Relaxed structures from a DFT study of interstitial Ti in Si (Fd-3m)

They can include metastable forms, forms that only their symmetry keeps from distorting, and reference structures, such as a clean host or a free molecule. Many lattices were held, and may come from another functional. Learned potentials proposed many of the starting structures, and made any amorphous part.

A supercell with the defect (216 Si and 1 Ti atoms, charge +1, net moment 1 μB), relaxed in HSE06:
217
Lattice="16.3327 0 0 0 0 16.3327 0 -16.3327 0" pbc="T T T"
Si 6.124 -15.651 0.68
Si 11.572 -15.651 0.679
Si 0.683 -15.65 0.682
Si 3.401 -12.928 0.679
Si 8.847 -12.929 0.679
Si 14.293 -12.928 0.681
Si 0.68 -10.207 0.68
Si 6.123 -10.209 0.681
Si 11.571 -10.208 0.68
Si 3.401 -7.486 0.682
Si 8.846 -7.489 0.681
Si 14.292 -7.487 0.68
Si 0.681 -4.766 0.681
Si 6.124 -4.765 0.681
Si 11.569 -4.766 0.683
Si 3.402 -2.042 0.68
Si 8.847 -2.041 0.68
Si 14.293 -2.042 0.682
Si 4.764 -14.29 2.039
Si 10.211 -14.288 2.037
Si 15.652 -14.291 2.041
Si 2.041 -11.567 2.041
Si 7.488 -11.566 2.038
Si 12.931 -11.568 2.04
Si 4.763 -8.846 2.042
Si 10.208 -8.849 2.04
Si 15.653 -8.846 2.042
Si 2.041 -6.125 2.042
Si 7.484 -6.127 2.04
Si 12.932 -6.125 2.041
Si 4.76 -3.405 2.039
Si 10.208 -3.401 2.04
Si 15.656 -3.403 2.039
Si 2.04 -0.682 2.039
Si 7.486 -0.679 2.038
Si 12.933 -0.679 2.039
Si 14.292 -15.652 3.402
Si 3.396 -15.647 3.395
Si 8.849 -15.649 3.393
Si 0.679 -12.928 3.401
Si 6.12 -12.921 3.394
Si 11.57 -12.928 3.4
Si 3.402 -10.206 3.402
Si 8.846 -10.206 3.4
Si 14.292 -10.208 3.401
Si 0.682 -7.486 3.402
Si 6.124 -7.486 3.402
Si 11.572 -7.49 3.399
Si 3.401 -4.765 3.401
Si 8.847 -4.764 3.396
Si 14.298 -4.767 3.397
Si 0.681 -2.042 3.401
Si 6.123 -2.041 3.394
Si 11.569 -2.039 3.396
Si 7.499 -14.272 4.745
Si 12.946 -3.389 4.749
Si 4.749 -0.69 4.749
Si 2.039 -14.29 4.763
Si 12.932 -14.288 4.759
Si 4.763 -11.565 4.763
Si 10.21 -11.564 4.759
Si 15.651 -11.569 4.763
Si 2.042 -8.847 4.764
Si 7.485 -8.848 4.761
Si 12.932 -8.848 4.764
Si 4.76 -6.127 4.76
Si 10.198 -6.135 4.753
Si 15.655 -6.125 4.764
Si 2.038 -3.405 4.76
Si 7.473 -3.413 4.754
Si 10.216 -0.669 4.756
Si 15.655 -0.679 4.76
Si 0.679 -15.651 6.123
Si 6.075 -15.596 6.076
Si 11.571 -15.648 6.119
Si 3.395 -12.921 6.12
Si 8.848 -12.919 6.122
Si 14.291 -12.93 6.124
Si 0.681 -10.209 6.123
Si 6.124 -10.206 6.123
Si 11.569 -10.206 6.123
Si 3.402 -7.487 6.124
Si 8.847 -7.492 6.124
Si 14.299 -7.492 6.123
Si 0.68 -4.764 6.124
Si 6.12 -4.767 6.119
Si 11.621 -4.811 6.082
Si 3.394 -2.041 6.122
Si 8.844 -2.039 6.082
Si 14.298 -2.04 6.124
Si 10.269 -3.461 7.425
Si 7.422 -0.613 7.423
Si 4.746 -14.273 7.498
Si 10.215 -14.284 7.473
Si 15.653 -14.29 7.483
Si 2.039 -11.567 7.487
Si 7.484 -11.566 7.484
Si 12.932 -11.566 7.483
Si 15.657 -8.851 7.487
Si 4.762 -8.848 7.484
Si 10.208 -8.848 7.487
Si 2.04 -6.127 7.484
Si 7.474 -6.131 7.473
Si 12.948 -6.142 7.502
Si 4.755 -3.412 7.472
Si 15.654 -3.403 7.486
Si 2.038 -0.679 7.485
Si 12.935 -0.67 7.474
Si 3.394 -15.651 8.848
Si 14.297 -15.653 8.844
Si 0.68 -12.93 8.846
Si 6.123 -12.922 8.848
Si 11.568 -12.923 8.844
Si 3.402 -10.208 8.846
Si 8.846 -10.208 8.846
Si 14.292 -10.209 8.847
Si 0.681 -7.488 8.847
Si 6.125 -7.492 8.846
Si 3.396 -4.764 8.847
Si 8.843 -4.806 8.847
Si 0.68 -2.042 8.846
Si 6.079 -2.043 8.845
Ti 8.846 -2.037 8.849
Si 8.849 -15.608 8.85
Si 11.568 -7.492 8.851
Si 14.298 -4.763 8.85
Si 11.611 -2.037 8.851
Si 2.038 -14.289 10.21
Si 7.472 -14.284 10.22
Si 12.948 -14.274 10.194
Si 4.76 -11.566 10.21
Si 10.208 -11.567 10.207
Si 15.657 -11.566 10.206
Si 2.04 -8.85 10.207
Si 7.486 -8.85 10.208
Si 12.932 -8.849 10.21
Si 4.751 -6.138 10.197
Si 10.216 -6.13 10.219
Si 15.654 -6.128 10.21
Si 2.039 -3.403 10.208
Si 12.934 -3.415 10.221
Si 4.756 -0.671 10.216
Si 15.654 -0.681 10.208
Si 7.421 -3.465 10.274
Si 10.272 -0.614 10.276
Si 0.68 -15.651 11.57
Si 6.117 -15.649 11.573
Si 11.625 -15.602 11.623
Si 3.4 -12.929 11.569
Si 8.845 -12.924 11.569
Si 14.3 -12.921 11.573
Si 0.681 -10.208 11.57
Si 6.123 -10.208 11.569
Si 11.571 -10.209 11.57
Si 3.397 -7.492 11.573
Si 8.849 -7.495 11.57
Si 14.292 -7.488 11.57
Si 0.681 -4.766 11.57
Si 6.078 -4.814 11.623
Si 11.573 -4.771 11.576
Si 3.396 -2.041 11.569
Si 8.847 -2.041 11.617
Si 14.298 -2.045 11.569
Si 4.759 -14.288 12.933
Si 10.198 -14.276 12.946
Si 15.655 -14.29 12.931
Si 2.041 -11.569 12.93
Si 7.483 -11.568 12.932
Si 12.932 -11.566 12.931
Si 10.211 -8.851 12.933
Si 4.764 -8.85 12.932
Si 15.653 -8.848 12.93
Si 2.039 -6.126 12.932
Si 7.5 -6.144 12.949
Si 12.933 -6.13 12.934
Si 4.747 -3.391 12.946
Si 10.218 -3.416 12.938
Si 15.655 -3.406 12.933
Si 2.039 -0.679 12.931
Si 7.473 -0.669 12.938
Si 12.949 -0.696 12.949
Si 3.402 -15.653 14.291
Si 8.846 -15.653 14.297
Si 14.301 -15.649 14.299
Si 0.682 -12.928 14.292
Si 6.124 -12.931 14.291
Si 11.574 -12.923 14.298
Si 3.401 -10.209 14.292
Si 8.848 -10.21 14.292
Si 14.293 -10.207 14.292
Si 0.679 -7.487 14.293
Si 6.121 -7.495 14.3
Si 11.569 -7.488 14.293
Si 3.396 -4.768 14.299
Si 8.848 -4.766 14.3
Si 14.292 -4.766 14.293
Si 0.682 -2.042 14.292
Si 6.124 -2.042 14.298
Si 11.569 -2.045 14.298
Si 2.042 -14.291 15.651
Si 7.485 -14.29 15.654
Si 12.932 -14.29 15.654
Si 4.764 -11.569 15.652
Si 10.208 -11.567 15.655
Si 15.653 -11.568 15.652
Si 7.488 -8.853 15.656
Si 2.041 -8.847 15.653
Si 12.931 -8.848 15.653
Si 4.763 -6.126 15.655
Si 10.21 -6.129 15.656
Si 15.652 -6.125 15.653
Si 2.039 -3.403 15.655
Si 7.486 -3.404 15.655
Si 12.933 -3.406 15.656
Si 4.761 -0.679 15.655
Si 10.209 -0.681 15.654
Si 15.658 -0.682 15.657
